Relaxed structures: P63/mmc CuS(0001) on P63/mmc C(0001)

3 cells of CuS(0001) on 7 of C(0001), with [1-100] along [5-4-10]; the film is strained by −0.1% and −0.1% in the plane and +0.1% along its normal. The learned potential PET-MAD placed the film on the substrate, for up to three pairs of terminations. DFT then relaxed up to 6 Å on each side of the interface, with the rest of the substrate held and the rest of the film rigid, and the same atoms of each slab alone.

The interface (56 C, 18 Cu and 18 S atoms), relaxed in r2SCAN+rVV10:
92
Lattice="-1.228 6.3809 0 -4.912 -4.2539 0 0 0 40.32" pbc="T T F"
C -4.931 -2.84 6.651
C -3.703 -2.132 6.651
C -3.703 -0.713 6.651
C -1.247 -0.713 6.651
C -4.931 -0.005 6.651
C -2.475 -0.005 6.651
C -0.019 -0.005 6.651
C -4.931 1.413 6.651
C -2.475 1.413 6.651
C -3.703 2.122 6.651
C -1.247 2.122 6.651
C -3.703 3.54 6.651
C -1.247 3.54 6.651
C -2.475 4.249 6.651
C -3.69 -2.129 10.154
C -4.918 -1.42 10.154
C -2.462 -1.42 10.154
C -4.918 -0.002 10.154
C -2.462 -0.002 10.154
C -0.006 -0.002 10.154
C -3.69 0.707 10.154
C -1.234 0.707 10.154
C -3.69 2.125 10.154
C -1.234 2.125 10.154
C -4.918 2.834 10.154
C -2.462 2.834 10.154
C -2.462 4.252 10.154
C -1.234 4.961 10.154
C -4.889 -2.857 13.599
C -3.662 -2.149 13.6
C -3.662 -0.73 13.599
C -1.206 -0.73 13.599
C -4.89 -0.022 13.6
C -2.434 -0.022 13.6
C -4.889 1.397 13.599
C -2.433 1.397 13.599
C -6.118 2.105 13.599
C -3.662 2.105 13.599
C -1.206 2.105 13.6
C -3.662 3.524 13.599
C -1.205 3.524 13.599
C -2.434 4.232 13.599
C -3.641 -2.12 17.004
C -4.87 -1.411 17.011
C -2.414 -1.412 16.996
C -4.871 0.007 17.002
C -2.415 0.006 17.002
C -3.642 0.715 17
C -1.186 0.716 17.004
C -6.098 2.133 17
C -3.641 2.133 17.005
C -1.187 2.133 17.003
C -4.87 2.843 17.009
C -2.413 2.843 16.997
C -2.414 4.26 16.99
C -1.186 4.97 16.993
Cu -5.284 -0.891 20.003
Cu -1.609 -0.172 20.02
Cu -4.065 2.658 19.994
S -4.879 -3.016 20.331
S -3.654 0.533 20.316
S -2.422 4.076 20.285
S -2.437 4.079 22.442
S -4.892 -3.008 22.474
S -3.667 0.536 22.463
Cu -3.244 -1.592 23.178
Cu -5.713 1.237 23.179
Cu -2.027 1.957 23.179
S -3.199 -1.612 25.475
Cu -5.246 -0.903 25.475
Cu -1.562 -0.194 25.475
S -5.655 1.224 25.475
S -1.971 1.933 25.475
Cu -4.018 2.642 25.475
Cu -3.201 -1.612 27.8
Cu -5.657 1.224 27.8
Cu -1.973 1.933 27.8
S -4.838 -3.03 28.498
S -3.61 0.515 28.498
S -2.382 4.06 28.498
S -4.832 -3.031 30.595
S -3.604 0.514 30.595
S -2.376 4.059 30.595
Cu -5.242 -0.905 31.336
Cu -1.558 -0.196 31.336
Cu -4.014 2.64 31.336
Cu -3.193 -1.606 33.63
S -5.239 -0.897 33.613
S -1.555 -0.188 33.613
Cu -5.649 1.23 33.63
Cu -1.965 1.939 33.63
S -4.011 2.648 33.613

The strained slab of P63/mmc CuS(0001) alone (18 Cu and 18 S atoms), relaxed in r2SCAN+rVV10:
36
Lattice="-1.228 6.3809 0 -4.912 -4.2539 0 0 0 26.88" pbc="T T F"
Cu -5.287 -0.897 6.665
Cu -1.603 -0.188 6.665
Cu -4.06 2.648 6.665
S -4.876 -3.024 6.866
S -3.647 0.521 6.867
S -2.42 4.065 6.865
S -4.891 -3.017 9.039
S -3.663 0.528 9.04
S -2.435 4.072 9.039
Cu -3.249 -1.601 9.766
Cu -5.706 1.235 9.766
Cu -2.022 1.945 9.766
S -3.213 -1.613 12.056
Cu -5.26 -0.904 12.056
Cu -1.576 -0.195 12.056
S -5.669 1.222 12.056
S -1.985 1.931 12.056
Cu -4.032 2.64 12.056
Cu -3.215 -1.614 14.381
Cu -5.671 1.222 14.381
Cu -1.987 1.931 14.381
S -4.852 -3.032 15.079
S -3.624 0.513 15.079
S -2.396 4.058 15.079
S -4.846 -3.033 17.175
S -3.618 0.512 17.175
S -2.39 4.057 17.175
Cu -5.256 -0.907 17.917
Cu -1.572 -0.198 17.917
Cu -4.028 2.638 17.917
Cu -3.207 -1.608 20.21
S -5.253 -0.899 20.193
S -1.569 -0.19 20.193
Cu -5.663 1.228 20.21
Cu -1.979 1.937 20.21
S -4.025 2.646 20.193

The interface (56 C, 18 Cu and 18 S atoms), relaxed in r2SCAN+rVV10:
92
Lattice="-1.228 6.3809 0 -4.912 -4.2539 0 0 0 40.32" pbc="T T F"
C -4.931 -2.84 6.504
C -3.703 -2.132 6.504
C -3.703 -0.713 6.504
C -1.247 -0.713 6.504
C -4.931 -0.005 6.504
C -2.475 -0.005 6.504
C -0.019 -0.005 6.504
C -4.931 1.413 6.504
C -2.475 1.413 6.504
C -3.703 2.122 6.504
C -1.247 2.122 6.504
C -3.703 3.54 6.504
C -1.247 3.54 6.504
C -2.475 4.249 6.504
C -3.69 -2.129 10.007
C -4.918 -1.42 10.007
C -2.462 -1.42 10.007
C -4.918 -0.002 10.007
C -2.462 -0.002 10.007
C -0.006 -0.002 10.007
C -3.69 0.707 10.007
C -1.234 0.707 10.007
C -3.69 2.125 10.007
C -1.234 2.125 10.007
C -4.918 2.834 10.007
C -2.462 2.834 10.007
C -2.462 4.252 10.007
C -1.234 4.961 10.007
C -4.885 -2.844 13.427
C -3.658 -2.136 13.427
C -3.657 -0.717 13.427
C -1.2 -0.717 13.427
C -4.884 -0.008 13.427
C -2.429 -0.008 13.427
C -4.885 1.41 13.427
C -2.429 1.411 13.427
C -6.113 2.118 13.427
C -3.658 2.118 13.427
C -1.201 2.118 13.426
C -3.657 3.537 13.427
C -1.2 3.537 13.427
C -2.429 4.244 13.427
C -3.671 -2.159 16.825
C -4.898 -1.45 16.822
C -2.445 -1.449 16.829
C -4.899 -0.031 16.822
C -2.442 -0.03 16.827
C -3.67 0.678 16.821
C -1.213 0.677 16.828
C -6.125 2.095 16.828
C -3.669 2.095 16.816
C -1.214 2.095 16.823
C -4.896 2.803 16.822
C -2.441 2.804 16.823
C -2.444 4.223 16.829
C -1.215 4.93 16.83
Cu -4.716 -3.452 20.327
S -5.124 -1.325 20.279
S -1.442 -0.616 20.285
Cu -3.487 0.094 20.317
S -3.898 2.221 20.284
Cu -2.258 3.637 20.307
Cu -5.114 -1.329 22.556
Cu -1.429 -0.62 22.559
Cu -3.886 2.216 22.558
S -3.069 -2.037 23.327
S -5.524 0.798 23.327
S -1.841 1.507 23.327
S -3.066 -2.041 25.419
S -5.522 0.795 25.419
S -1.838 1.504 25.419
Cu -4.704 -3.459 26.116
Cu -3.476 0.086 26.116
Cu -2.248 3.631 26.116
S -4.705 -3.459 28.441
Cu -5.115 -1.332 28.442
Cu -1.431 -0.623 28.442
S -3.477 0.086 28.441
Cu -3.887 2.213 28.442
S -2.249 3.631 28.441
Cu -4.701 -3.438 30.749
Cu -3.473 0.106 30.749
Cu -2.245 3.651 30.749
S -3.064 -2.021 31.438
S -5.52 0.815 31.438
S -1.836 1.524 31.438
S -3.053 -2.022 33.625
S -5.509 0.814 33.625
S -1.825 1.523 33.625
Cu -5.1 -1.312 33.827
Cu -1.416 -0.603 33.827
Cu -3.872 2.233 33.827

The strained slab of P63/mmc CuS(0001) alone (18 Cu and 18 S atoms), relaxed in r2SCAN+rVV10:
36
Lattice="-1.228 6.3809 0 -4.912 -4.2539 0 0 0 26.88" pbc="T T F"
Cu -4.705 -3.457 6.69
S -5.115 -1.33 6.667
S -1.431 -0.621 6.667
Cu -3.477 0.088 6.69
S -3.887 2.215 6.667
Cu -2.249 3.633 6.69
Cu -5.108 -1.332 8.94
Cu -1.424 -0.623 8.94
Cu -3.88 2.213 8.941
S -3.062 -2.04 9.71
S -5.518 0.796 9.71
S -1.834 1.505 9.71
S -3.064 -2.037 11.804
S -5.52 0.799 11.804
S -1.836 1.508 11.804
Cu -4.701 -3.455 12.501
Cu -3.473 0.09 12.501
Cu -2.245 3.635 12.501
S -4.703 -3.455 14.826
Cu -5.112 -1.328 14.826
Cu -1.428 -0.619 14.826
S -3.475 0.09 14.826
Cu -3.884 2.217 14.826
S -2.247 3.635 14.826
Cu -4.698 -3.434 17.134
Cu -3.47 0.111 17.134
Cu -2.242 3.656 17.134
S -3.061 -2.017 17.823
S -5.517 0.819 17.823
S -1.833 1.528 17.823
S -3.05 -2.018 20.009
S -5.506 0.818 20.009
S -1.822 1.527 20.009
Cu -5.097 -1.308 20.211
Cu -1.413 -0.599 20.211
Cu -3.869 2.237 20.211
